Relaxed structures from a DFT study of an adlayer of TiCp on Al-terminated γ-TiAl(110)

They can include metastable forms and reference structures, such as a clean host or a free molecule. Learned potentials proposed many of the starting structures, and made any amorphous part.

A slab (Al48C15H15Ti39, net moment 0.5 μB), relaxed in rev-vdW-DF2 with the first 48 atoms held:
117
Lattice="12.1905 0 0 -4.0635 11.2331 0 0 0 27.5" pbc="T T F"
Al 0 1.404 6
Al 4.064 1.404 6
Al 8.127 1.404 6
Al 0 4.212 6
Al 4.064 4.212 6
Al 8.127 4.212 6
Al 0 7.021 6
Al 4.064 7.021 6
Al 8.127 7.021 6
Al 0 9.829 6
Al 4.064 9.829 6
Al 8.127 9.829 6
Ti 2.032 0 7.404
Ti 6.095 0 7.404
Ti 10.159 0 7.404
Ti 2.032 2.808 7.404
Ti 6.095 2.808 7.404
Ti 10.159 2.808 7.404
Ti -2.032 5.617 7.404
Ti 2.032 5.617 7.404
Ti 6.095 5.617 7.404
Ti -2.032 8.425 7.404
Ti 2.032 8.425 7.404
Ti 6.095 8.425 7.404
Al 0 1.404 8.808
Al 4.064 1.404 8.808
Al 8.127 1.404 8.808
Al 0 4.212 8.808
Al 4.064 4.212 8.808
Al 8.127 4.212 8.808
Al 0 7.021 8.808
Al 4.064 7.021 8.808
Al 8.127 7.021 8.808
Al 0 9.829 8.808
Al 4.064 9.829 8.808
Al 8.127 9.829 8.808
Ti 2.032 0 10.212
Ti 6.095 0 10.212
Ti 10.159 0 10.212
Ti 2.032 2.808 10.212
Ti 6.095 2.808 10.212
Ti 10.159 2.808 10.212
Ti -2.032 5.617 10.212
Ti 2.032 5.617 10.212
Ti 6.095 5.617 10.212
Ti -2.032 8.425 10.212
Ti 2.032 8.425 10.212
Ti 6.095 8.425 10.212
Al 4.085 1.443 11.613
Al 8.107 1.437 11.603
Al -0.004 4.178 11.627
Al 4.044 4.21 11.64
Al 8.15 4.214 11.636
Al -0.003 7.025 11.618
Al 4.048 7.025 11.641
Al 8.148 7.049 11.645
Al 0.02 9.807 11.601
Al 4.046 9.794 11.618
Al -0.002 1.389 11.66
Al 8.123 9.823 11.665
Ti 6.106 5.64 12.935
Ti 6.095 0.019 12.957
Ti -1.962 5.615 13.016
Ti 1.955 5.592 13.01
Ti 2.021 8.411 13.044
Ti -1.9 11.227 12.967
Ti 5.96 11.221 12.968
Ti 2.036 2.767 13.095
Ti 10.149 2.772 13.081
Ti 6.099 2.858 13.084
Ti 6.084 8.434 13.134
Ti -2.009 8.455 13.086
Al 4.129 1.432 14.384
Al 8.063 1.419 14.356
Al -0.004 4.185 14.368
Al 4.009 4.23 14.388
Al 8.181 4.231 14.38
Al 0.018 7.015 14.361
Al 3.985 6.997 14.392
Al 8.189 7.022 14.387
Al 0.081 9.823 14.363
Al 3.978 9.806 14.392
Al 0 1.391 14.453
Al 8.132 9.826 14.457
Ti 10.112 0.023 15.623
Ti 6.102 5.619 15.574
Ti -1.989 11.197 15.621
H 7.435 1.205 16.879
H 0.694 10.129 16.95
C 8.424 0.816 17.125
H 9.697 2.659 17.222
C -0.295 10.529 17.173
H 4.157 1.509 17.32
C 3.457 0.678 17.381
C 9.591 1.589 17.389
H -1.55 8.687 17.399
H 3.948 9.86 17.421
C 4.66 10.683 17.429
C 6.836 6.649 17.542
H 7.464 7.537 17.513
C -1.456 9.768 17.487
H 8.337 4.984 17.627
C 4.995 5.262 17.642
C 7.297 5.301 17.606
C 5.409 6.626 17.565
H 4.753 7.492 17.57
H 6.182 3.365 17.697
C 6.161 4.453 17.666
H 3.968 4.91 17.694
C 10.604 0.719 17.843
C 2.102 0.756 17.815
C 6.013 10.626 17.869
C -2.478 10.661 17.882
H 11.608 1.02 18.119
H 1.571 1.671 18.067
H 6.534 9.728 18.196
H -3.48 10.372 18.178

A slab (Al48C15H15Ti39, net moment 0.6 μB), relaxed in rev-vdW-DF2 with the first 48 atoms held:
117
Lattice="12.1905 0 0 -4.0635 11.2331 0 0 0 27.5" pbc="T T F"
Al 0 1.404 6
Al 4.064 1.404 6
Al 8.127 1.404 6
Al 0 4.212 6
Al 4.064 4.212 6
Al 8.127 4.212 6
Al 0 7.021 6
Al 4.064 7.021 6
Al 8.127 7.021 6
Al 0 9.829 6
Al 4.064 9.829 6
Al 8.127 9.829 6
Ti 2.032 0 7.404
Ti 6.095 0 7.404
Ti 10.159 0 7.404
Ti 2.032 2.808 7.404
Ti 6.095 2.808 7.404
Ti 10.159 2.808 7.404
Ti -2.032 5.617 7.404
Ti 2.032 5.617 7.404
Ti 6.095 5.617 7.404
Ti -2.032 8.425 7.404
Ti 2.032 8.425 7.404
Ti 6.095 8.425 7.404
Al 0 1.404 8.808
Al 4.064 1.404 8.808
Al 8.127 1.404 8.808
Al 0 4.212 8.808
Al 4.064 4.212 8.808
Al 8.127 4.212 8.808
Al 0 7.021 8.808
Al 4.064 7.021 8.808
Al 8.127 7.021 8.808
Al 0 9.829 8.808
Al 4.064 9.829 8.808
Al 8.127 9.829 8.808
Ti 2.032 0 10.212
Ti 6.095 0 10.212
Ti 10.159 0 10.212
Ti 2.032 2.808 10.212
Ti 6.095 2.808 10.212
Ti 10.159 2.808 10.212
Ti -2.032 5.617 10.212
Ti 2.032 5.617 10.212
Ti 6.095 5.617 10.212
Ti -2.032 8.425 10.212
Ti 2.032 8.425 10.212
Ti 6.095 8.425 10.212
Al 4.085 1.443 11.613
Al 8.107 1.438 11.603
Al -0.004 4.178 11.627
Al 4.044 4.21 11.64
Al 8.15 4.215 11.636
Al -0.003 7.025 11.618
Al 4.048 7.025 11.641
Al 8.148 7.05 11.644
Al 0.02 9.807 11.601
Al 4.046 9.794 11.618
Al -0.002 1.39 11.66
Al 8.123 9.824 11.665
Ti 6.108 5.641 12.935
Ti 6.095 0.019 12.957
Ti -1.963 5.616 13.016
Ti 1.955 5.592 13.01
Ti 2.021 8.412 13.044
Ti -1.9 11.228 12.967
Ti 5.959 11.222 12.968
Ti 2.037 2.768 13.095
Ti 10.148 2.773 13.081
Ti 6.1 2.858 13.084
Ti 6.084 8.434 13.133
Ti -2.009 8.456 13.085
Al 4.13 1.433 14.384
Al 8.063 1.42 14.357
Al -0.005 4.186 14.368
Al 4.01 4.231 14.389
Al 8.181 4.232 14.381
Al 0.018 7.016 14.36
Al 3.985 6.998 14.392
Al 8.189 7.023 14.386
Al 0.081 9.824 14.363
Al 3.978 9.807 14.391
Al -0.001 1.392 14.453
Al 8.131 9.828 14.456
Ti 10.111 0.025 15.623
Ti 6.103 5.623 15.574
Ti -1.991 11.198 15.621
H 7.443 1.246 16.867
H 0.697 10.148 16.957
C 8.425 0.839 17.112
H 9.728 2.66 17.228
C -0.296 10.539 17.179
H 4.134 1.522 17.332
C 3.442 0.684 17.389
C 9.602 1.592 17.39
H -1.535 8.685 17.394
H 3.908 9.89 17.402
C 4.635 10.699 17.415
C 6.884 6.653 17.523
H 7.542 7.519 17.486
C -1.452 9.766 17.485
H 8.327 4.936 17.621
C 7.298 5.289 17.599
C 5.458 6.679 17.56
H 4.833 7.567 17.554
H 6.116 3.395 17.724
C 6.133 4.483 17.68
H 3.959 5.017 17.717
C 4.997 5.332 17.657
C 2.084 0.749 17.817
C 10.596 0.702 17.851
C -2.483 10.649 17.877
C 5.983 10.618 17.867
H 11.602 0.985 18.138
H 1.546 1.659 18.069
H 6.488 9.711 18.194
H -3.485 10.349 18.168

A slab (Al48C15H15Ti39, net moment 0.6 μB), relaxed in rev-vdW-DF2 with the first 48 atoms held:
117
Lattice="12.1905 0 0 -4.0635 11.2331 0 0 0 27.5" pbc="T T F"
Al 0 1.404 6
Al 4.064 1.404 6
Al 8.127 1.404 6
Al 0 4.212 6
Al 4.064 4.212 6
Al 8.127 4.212 6
Al 0 7.021 6
Al 4.064 7.021 6
Al 8.127 7.021 6
Al 0 9.829 6
Al 4.064 9.829 6
Al 8.127 9.829 6
Ti 2.032 0 7.404
Ti 6.095 0 7.404
Ti 10.159 0 7.404
Ti 2.032 2.808 7.404
Ti 6.095 2.808 7.404
Ti 10.159 2.808 7.404
Ti -2.032 5.617 7.404
Ti 2.032 5.617 7.404
Ti 6.095 5.617 7.404
Ti -2.032 8.425 7.404
Ti 2.032 8.425 7.404
Ti 6.095 8.425 7.404
Al 0 1.404 8.808
Al 4.064 1.404 8.808
Al 8.127 1.404 8.808
Al 0 4.212 8.808
Al 4.064 4.212 8.808
Al 8.127 4.212 8.808
Al 0 7.021 8.808
Al 4.064 7.021 8.808
Al 8.127 7.021 8.808
Al 0 9.829 8.808
Al 4.064 9.829 8.808
Al 8.127 9.829 8.808
Ti 2.032 0 10.212
Ti 6.095 0 10.212
Ti 10.159 0 10.212
Ti 2.032 2.808 10.212
Ti 6.095 2.808 10.212
Ti 10.159 2.808 10.212
Ti -2.032 5.617 10.212
Ti 2.032 5.617 10.212
Ti 6.095 5.617 10.212
Ti -2.032 8.425 10.212
Ti 2.032 8.425 10.212
Ti 6.095 8.425 10.212
Al -0.023 1.403 11.635
Al 4.083 1.407 11.64
Al 8.132 1.439 11.627
Al 0.019 4.179 11.603
Al 4.043 4.174 11.613
Al 4.044 7.043 11.602
Al 0.018 7.056 11.617
Al 0.015 9.825 11.642
Al 4.067 9.825 11.618
Al 8.106 9.8 11.645
Al 8.129 4.227 11.661
Al 8.132 7.026 11.665
Ti -2.046 11.211 12.935
Ti 6.174 0.025 13.01
Ti 10.09 0.001 13.016
Ti -1.896 5.63 12.968
Ti 2.032 5.598 12.956
Ti 5.965 5.622 12.967
Ti 2.043 8.44 13.043
Ti 2.028 2.759 13.083
Ti 6.091 2.849 13.095
Ti 10.17 2.845 13.083
Ti -2.02 8.418 13.134
Ti 6.072 8.394 13.086
Al -0.055 1.386 14.381
Al 4.118 1.386 14.387
Al 8.133 1.432 14.369
Al 0.064 4.197 14.357
Al 3.998 4.185 14.383
Al 0.086 7.044 14.387
Al 3.982 7.026 14.363
Al 4.047 9.834 14.361
Al 8.065 9.827 14.388
Al 0.079 9.853 14.393
Al 8.13 4.226 14.454
Al 8.124 7.024 14.456
Ti -1.98 5.598 15.621
Ti 6.055 5.652 15.622
Ti -2.038 11.23 15.574
H 0.703 4.438 16.883
H 3.353 6.639 16.975
C -0.281 4.841 17.127
C 4.356 6.274 17.196
H 10.627 3.01 17.294
H 4.048 4.05 17.351
C -1.449 4.083 17.427
C 4.718 4.905 17.405
C -0.568 6.218 17.395
H 0.15 7.035 17.36
H 5.55 8.159 17.393
C 5.495 7.076 17.487
H 8.723 9.374 17.526
C -2.814 10.244 17.545
C 3.129 0.343 17.65
C 0.828 0.373 17.59
H -0.202 0.72 17.605
H -0.758 9.341 17.599
C -1.388 10.226 17.583
H 4.167 0.665 17.704
C 1.989 1.188 17.653
H 2.001 2.276 17.672
C 6.081 4.876 17.819
C -1.917 6.297 17.848
C 9.739 4.974 17.867
C 6.553 6.222 17.87
H 6.645 3.979 18.068
H 7.55 6.547 18.149
H 8.737 4.688 18.164
H -2.43 7.206 18.153

A slab (Al48C15H15Ti39, net moment 0.6 μB), relaxed in rev-vdW-DF2 with the first 48 atoms held:
117
Lattice="12.1905 0 0 -4.0635 11.2331 0 0 0 27.5" pbc="T T F"
Al 0 1.404 6
Al 4.064 1.404 6
Al 8.127 1.404 6
Al 0 4.212 6
Al 4.064 4.212 6
Al 8.127 4.212 6
Al 0 7.021 6
Al 4.064 7.021 6
Al 8.127 7.021 6
Al 0 9.829 6
Al 4.064 9.829 6
Al 8.127 9.829 6
Ti 2.032 0 7.404
Ti 6.095 0 7.404
Ti 10.159 0 7.404
Ti 2.032 2.808 7.404
Ti 6.095 2.808 7.404
Ti 10.159 2.808 7.404
Ti -2.032 5.617 7.404
Ti 2.032 5.617 7.404
Ti 6.095 5.617 7.404
Ti -2.032 8.425 7.404
Ti 2.032 8.425 7.404
Ti 6.095 8.425 7.404
Al 0 1.404 8.808
Al 4.064 1.404 8.808
Al 8.127 1.404 8.808
Al 0 4.212 8.808
Al 4.064 4.212 8.808
Al 8.127 4.212 8.808
Al 0 7.021 8.808
Al 4.064 7.021 8.808
Al 8.127 7.021 8.808
Al 0 9.829 8.808
Al 4.064 9.829 8.808
Al 8.127 9.829 8.808
Ti 2.032 0 10.212
Ti 6.095 0 10.212
Ti 10.159 0 10.212
Ti 2.032 2.808 10.212
Ti 6.095 2.808 10.212
Ti 10.159 2.808 10.212
Ti -2.032 5.617 10.212
Ti 2.032 5.617 10.212
Ti 6.095 5.617 10.212
Ti -2.032 8.425 10.212
Ti 2.032 8.425 10.212
Ti 6.095 8.425 10.212
Al -0.023 1.403 11.635
Al 4.083 1.407 11.64
Al 8.132 1.439 11.627
Al 0.02 4.179 11.603
Al 4.042 4.174 11.614
Al 4.044 7.043 11.601
Al 0.018 7.056 11.617
Al 0.015 9.825 11.642
Al 4.067 9.825 11.618
Al 8.106 9.8 11.644
Al 8.129 4.227 11.661
Al 8.132 7.026 11.665
Ti -2.046 11.21 12.935
Ti 6.174 0.025 13.01
Ti 10.09 0.001 13.015
Ti -1.895 5.629 12.969
Ti 2.032 5.598 12.957
Ti 5.963 5.622 12.967
Ti 2.043 8.44 13.044
Ti 2.027 2.759 13.084
Ti 6.091 2.85 13.096
Ti 10.17 2.844 13.082
Ti -2.02 8.417 13.134
Ti 6.072 8.394 13.085
Al -0.055 1.386 14.381
Al 4.118 1.386 14.388
Al 8.133 1.432 14.369
Al 0.064 4.198 14.357
Al 3.998 4.184 14.386
Al 0.086 7.044 14.39
Al 3.982 7.027 14.362
Al 4.046 9.834 14.361
Al 8.065 9.827 14.387
Al 0.079 9.853 14.392
Al 8.129 4.226 14.453
Al 8.124 7.024 14.455
Ti -1.982 5.596 15.622
Ti 6.055 5.654 15.621
Ti -2.039 11.229 15.574
H 0.685 4.385 16.871
H 3.364 6.694 16.958
C -0.295 4.796 17.116
C 4.361 6.315 17.181
H 10.59 2.979 17.254
C 10.718 4.049 17.405
H 4.016 4.097 17.354
C 4.7 4.942 17.403
C -0.566 6.173 17.405
H 0.162 6.981 17.383
H 5.584 8.182 17.371
C 5.511 7.101 17.474
H 8.716 9.361 17.511
C -2.816 10.226 17.537
C 0.833 0.358 17.595
H -0.196 0.71 17.615
H -0.764 9.313 17.576
C -1.39 10.202 17.572
C 3.134 0.316 17.651
H 4.173 0.632 17.706
C 1.998 1.165 17.664
H 2.015 2.253 17.694
C 6.06 4.894 17.825
C 9.726 4.945 17.859
C 6.553 6.233 17.869
C -1.913 6.261 17.86
H 6.608 3.991 18.084
H 8.72 4.666 18.151
H 7.553 6.544 18.151
H -2.416 7.171 18.178

A slab (Al48C20H20Ti40), relaxed in rev-vdW-DF2 with the first 48 atoms held:
128
Lattice="12.1905 0 0 -4.0635 11.2331 0 0 0 27.5" pbc="T T F"
Al 0 1.404 6
Al 4.064 1.404 6
Al 8.127 1.404 6
Al 0 4.212 6
Al 4.064 4.212 6
Al 8.127 4.212 6
Al 0 7.021 6
Al 4.064 7.021 6
Al 8.127 7.021 6
Al 0 9.829 6
Al 4.064 9.829 6
Al 8.127 9.829 6
Ti 2.032 0 7.404
Ti 6.095 0 7.404
Ti 10.159 0 7.404
Ti 2.032 2.808 7.404
Ti 6.095 2.808 7.404
Ti 10.159 2.808 7.404
Ti -2.032 5.617 7.404
Ti 2.032 5.617 7.404
Ti 6.095 5.617 7.404
Ti -2.032 8.425 7.404
Ti 2.032 8.425 7.404
Ti 6.095 8.425 7.404
Al 0 1.404 8.808
Al 4.064 1.404 8.808
Al 8.127 1.404 8.808
Al 0 4.212 8.808
Al 4.064 4.212 8.808
Al 8.127 4.212 8.808
Al 0 7.021 8.808
Al 4.064 7.021 8.808
Al 8.127 7.021 8.808
Al 0 9.829 8.808
Al 4.064 9.829 8.808
Al 8.127 9.829 8.808
Ti 2.032 0 10.212
Ti 6.095 0 10.212
Ti 10.159 0 10.212
Ti 2.032 2.808 10.212
Ti 6.095 2.808 10.212
Ti 10.159 2.808 10.212
Ti -2.032 5.617 10.212
Ti 2.032 5.617 10.212
Ti 6.095 5.617 10.212
Ti -2.032 8.425 10.212
Ti 2.032 8.425 10.212
Ti 6.095 8.425 10.212
Al 4.084 1.383 11.605
Al 8.107 1.358 11.614
Al 8.107 4.233 11.605
Al 4.084 4.258 11.614
Al -0.02 6.974 11.615
Al 8.148 7 11.604
Al -0.02 9.85 11.605
Al 8.147 9.874 11.615
Al -0.003 1.41 11.661
Al 0.003 4.205 11.661
Al 4.06 7.027 11.661
Al 4.066 9.822 11.661
Ti 2.161 2.827 12.965
Ti 6.095 2.808 12.955
Ti 10.03 2.787 12.965
Ti -2.031 8.424 12.955
Ti 1.902 8.405 12.965
Ti 6.224 8.443 12.965
Ti 2.045 0.048 13.083
Ti 10.158 -0.001 13.125
Ti 2.032 5.617 13.125
Ti 10.146 5.568 13.084
Ti 6.108 5.664 13.082
Ti 2.019 11.185 13.082
Al 4.128 1.4 14.353
Al 8.058 1.375 14.363
Al -0.006 4.199 14.449
Al 4.133 4.242 14.363
Al 8.062 4.217 14.354
Al -0.069 6.991 14.364
Al 4.071 7.034 14.45
Al 8.191 7.017 14.352
Al -0.064 9.833 14.353
Al 4.056 9.816 14.449
Al 8.197 9.859 14.364
Al 0.007 1.417 14.45
Ti 2.075 2.8 15.626
Ti 10.115 2.819 15.626
Ti 1.989 8.435 15.625
Ti 6.138 8.417 15.626
H 4.854 2.096 16.988
H 7.341 3.52 16.998
H 8.906 7.668 16.983
H -0.783 9.168 16.986
H 8.218 0.976 17.239
C 3.832 2.386 17.227
C 8.362 3.22 17.233
H 0.075 6.621 17.25
C 7.886 7.968 17.221
C 0.236 8.864 17.223
H 3.964 4.63 17.259
H 8.045 10.21 17.277
C 8.824 1.873 17.358
C 3.363 3.729 17.37
C 0.687 7.514 17.362
C 7.433 9.315 17.378
H 2.792 0.425 17.521
H 6.823 6.016 17.498
C 6.805 7.103 17.544
H 1.3 10.81 17.529
C 2.761 1.512 17.555
C 9.438 4.084 17.572
H 9.413 5.172 17.552
C 1.317 9.723 17.559
C 10.187 1.917 17.773
C 2 3.673 17.784
C 2.049 7.552 17.781
C 6.07 9.27 17.792
C 1.635 2.296 17.897
C 10.559 3.289 17.904
C 5.69 7.897 17.894
C 2.431 8.923 17.901
H 10.814 1.054 17.985
H 1.369 4.529 18.007
H 2.669 6.687 18.003
H 5.448 10.131 18.024
H 0.671 1.907 18.204
H -0.665 3.669 18.216
H 4.721 7.517 18.197
H 3.399 9.298 18.213

A slab (Al48C20H20Ti40), relaxed in rev-vdW-DF2 with the first 48 atoms held:
128
Lattice="12.1905 0 0 -4.0635 11.2331 0 0 0 27.5" pbc="T T F"
Al 0 1.404 6
Al 4.064 1.404 6
Al 8.127 1.404 6
Al 0 4.212 6
Al 4.064 4.212 6
Al 8.127 4.212 6
Al 0 7.021 6
Al 4.064 7.021 6
Al 8.127 7.021 6
Al 0 9.829 6
Al 4.064 9.829 6
Al 8.127 9.829 6
Ti 2.032 0 7.404
Ti 6.095 0 7.404
Ti 10.159 0 7.404
Ti 2.032 2.808 7.404
Ti 6.095 2.808 7.404
Ti 10.159 2.808 7.404
Ti -2.032 5.617 7.404
Ti 2.032 5.617 7.404
Ti 6.095 5.617 7.404
Ti -2.032 8.425 7.404
Ti 2.032 8.425 7.404
Ti 6.095 8.425 7.404
Al 0 1.404 8.808
Al 4.064 1.404 8.808
Al 8.127 1.404 8.808
Al 0 4.212 8.808
Al 4.064 4.212 8.808
Al 8.127 4.212 8.808
Al 0 7.021 8.808
Al 4.064 7.021 8.808
Al 8.127 7.021 8.808
Al 0 9.829 8.808
Al 4.064 9.829 8.808
Al 8.127 9.829 8.808
Ti 2.032 0 10.212
Ti 6.095 0 10.212
Ti 10.159 0 10.212
Ti 2.032 2.808 10.212
Ti 6.095 2.808 10.212
Ti 10.159 2.808 10.212
Ti -2.032 5.617 10.212
Ti 2.032 5.617 10.212
Ti 6.095 5.617 10.212
Ti -2.032 8.425 10.212
Ti 2.032 8.425 10.212
Ti 6.095 8.425 10.212
Al 4.083 1.383 11.605
Al 8.107 1.358 11.613
Al 8.107 4.233 11.606
Al 4.083 4.258 11.614
Al -0.021 6.974 11.616
Al 8.148 6.999 11.603
Al -0.021 9.85 11.604
Al 8.148 9.875 11.616
Al -0.003 1.41 11.661
Al 0.003 4.206 11.661
Al 4.06 7.027 11.66
Al 4.067 9.822 11.66
Ti 2.16 2.828 12.963
Ti 6.095 2.807 12.955
Ti 10.03 2.786 12.963
Ti -2.032 8.424 12.956
Ti 1.901 8.405 12.963
Ti 6.226 8.442 12.964
Ti 2.045 0.047 13.085
Ti 2.032 5.617 13.126
Ti 10.145 5.567 13.085
Ti 6.108 5.663 13.08
Ti 2.019 11.185 13.081
Ti 6.095 11.23 13.126
Al 4.128 1.399 14.354
Al 8.058 1.374 14.36
Al 4.132 4.24 14.362
Al 8.062 4.216 14.356
Al -0.07 6.99 14.367
Al 4.071 7.032 14.448
Al 8.19 7.017 14.352
Al -0.063 9.831 14.353
Al 4.056 9.814 14.448
Al 8.196 9.858 14.37
Al 0.006 1.416 14.452
Al -0.008 4.197 14.451
Ti 2.074 2.799 15.625
Ti 10.115 2.813 15.626
Ti 1.991 8.434 15.624
Ti 6.135 8.411 15.625
H 4.857 2.127 16.997
H 7.327 3.432 17.012
H 8.888 7.563 16.959
H -0.772 9.217 16.976
H 8.258 0.904 17.212
C 3.832 2.413 17.233
C 8.353 3.151 17.244
H 3.946 4.658 17.246
C 7.876 7.886 17.201
C 0.244 8.905 17.213
C 8.844 1.812 17.346
H 0.056 6.665 17.27
H 8.099 10.122 17.296
C 3.352 3.753 17.363
C 0.679 7.552 17.371
C 7.461 9.243 17.382
H 2.808 0.446 17.542
H 6.76 5.96 17.453
C 6.773 7.046 17.518
C 1.336 9.756 17.54
H 1.333 10.843 17.494
C 2.768 1.533 17.566
C 9.411 4.032 17.592
H 9.361 5.119 17.592
C 10.208 1.879 17.757
C 1.989 3.689 17.775
C 2.041 7.579 17.791
C 6.1 9.228 17.807
C 1.635 2.311 17.898
C 10.551 3.257 17.907
C 5.683 7.865 17.889
C 2.439 8.946 17.894
H 10.854 1.026 17.952
H 1.35 4.542 17.989
H 2.65 6.709 18.026
H 5.504 10.102 18.058
H 0.674 1.916 18.208
H -0.681 3.653 18.223
H 4.706 7.507 18.193
H 3.413 9.314 18.2

A slab (Al48C20H20Ti40), relaxed in rev-vdW-DF2 with the first 48 atoms held:
128
Lattice="12.1905 0 0 -4.0635 11.2331 0 0 0 27.5" pbc="T T F"
Al 0 1.404 6
Al 4.064 1.404 6
Al 8.127 1.404 6
Al 0 4.212 6
Al 4.064 4.212 6
Al 8.127 4.212 6
Al 0 7.021 6
Al 4.064 7.021 6
Al 8.127 7.021 6
Al 0 9.829 6
Al 4.064 9.829 6
Al 8.127 9.829 6
Ti 2.032 0 7.404
Ti 6.095 0 7.404
Ti 10.159 0 7.404
Ti 2.032 2.808 7.404
Ti 6.095 2.808 7.404
Ti 10.159 2.808 7.404
Ti -2.032 5.617 7.404
Ti 2.032 5.617 7.404
Ti 6.095 5.617 7.404
Ti -2.032 8.425 7.404
Ti 2.032 8.425 7.404
Ti 6.095 8.425 7.404
Al 0 1.404 8.808
Al 4.064 1.404 8.808
Al 8.127 1.404 8.808
Al 0 4.212 8.808
Al 4.064 4.212 8.808
Al 8.127 4.212 8.808
Al 0 7.021 8.808
Al 4.064 7.021 8.808
Al 8.127 7.021 8.808
Al 0 9.829 8.808
Al 4.064 9.829 8.808
Al 8.127 9.829 8.808
Ti 2.032 0 10.212
Ti 6.095 0 10.212
Ti 10.159 0 10.212
Ti 2.032 2.808 10.212
Ti 6.095 2.808 10.212
Ti 10.159 2.808 10.212
Ti -2.032 5.617 10.212
Ti 2.032 5.617 10.212
Ti 6.095 5.617 10.212
Ti -2.032 8.425 10.212
Ti 2.032 8.425 10.212
Ti 6.095 8.425 10.212
Al 4.077 1.378 11.612
Al 8.115 1.387 11.605
Al 4.082 4.238 11.603
Al 8.114 4.262 11.614
Al 0.014 6.976 11.612
Al 4.046 7 11.602
Al 0.013 9.85 11.608
Al 4.051 9.86 11.615
Al 0 1.39 11.669
Al -0.006 4.202 11.659
Al 8.134 7.036 11.661
Al 8.128 9.845 11.669
Ti 6.097 0.006 13.041
Ti 2.148 2.792 12.964
Ti 6.099 2.835 12.951
Ti 10.036 2.813 12.963
Ti -1.908 8.426 12.965
Ti 2.03 8.408 12.952
Ti 5.979 8.448 12.968
Ti 10.143 0.011 13.13
Ti -2.033 5.619 13.126
Ti 2.042 5.569 13.081
Ti 6.088 5.674 13.079
Ti -2.015 11.227 13.131
Al 4.13 4.228 14.344
Al 4.001 7.021 14.345
Al 4.143 1.401 14.372
Al 8.043 1.416 14.355
Al 0.003 4.203 14.441
Al 8.063 4.251 14.361
Al 0.064 6.997 14.354
Al 0.09 9.835 14.361
Al 3.983 9.847 14.382
Al 0.006 1.417 14.459
Al 8.13 7.044 14.452
Al 8.124 9.828 14.459
Ti 10.114 2.818 15.619
Ti 2.074 2.853 15.626
Ti -1.976 8.444 15.625
Ti 6.057 8.404 15.633
H 3.35 7.397 16.939
H 7.339 2.083 16.979
H 4.801 3.745 16.978
H 0.824 8.999 17.023
H -0.103 6.457 17.123
C 8.357 2.39 17.213
C 3.791 3.413 17.214
C 4.357 7.728 17.187
C -0.2 8.701 17.247
H 4.061 1.192 17.325
H 8.194 4.63 17.259
H 5.532 5.824 17.308
C -0.69 7.36 17.291
C 3.398 2.052 17.398
C 8.809 3.738 17.363
C 5.486 6.901 17.443
H 4.057 9.933 17.442
H 9.431 0.447 17.469
C 9.441 1.53 17.534
C 2.675 4.237 17.522
H 2.645 5.322 17.462
C 4.732 9.08 17.457
C -1.258 9.563 17.634
C -2.053 7.406 17.708
H -1.211 10.647 17.672
C 2.033 2.045 17.81
C 10.172 3.697 17.779
C 10.556 2.326 17.884
C 1.595 3.402 17.886
H 9.497 6.544 17.873
C 6.554 7.726 17.857
C -2.397 8.774 17.921
C 6.097 9.077 17.867
H 1.441 1.165 18.05
H -1.401 4.56 18.013
H 7.543 7.379 18.132
H -0.663 1.947 18.181
H 0.611 3.745 18.183
H 6.678 9.947 18.166
H 8.834 9.157 18.251
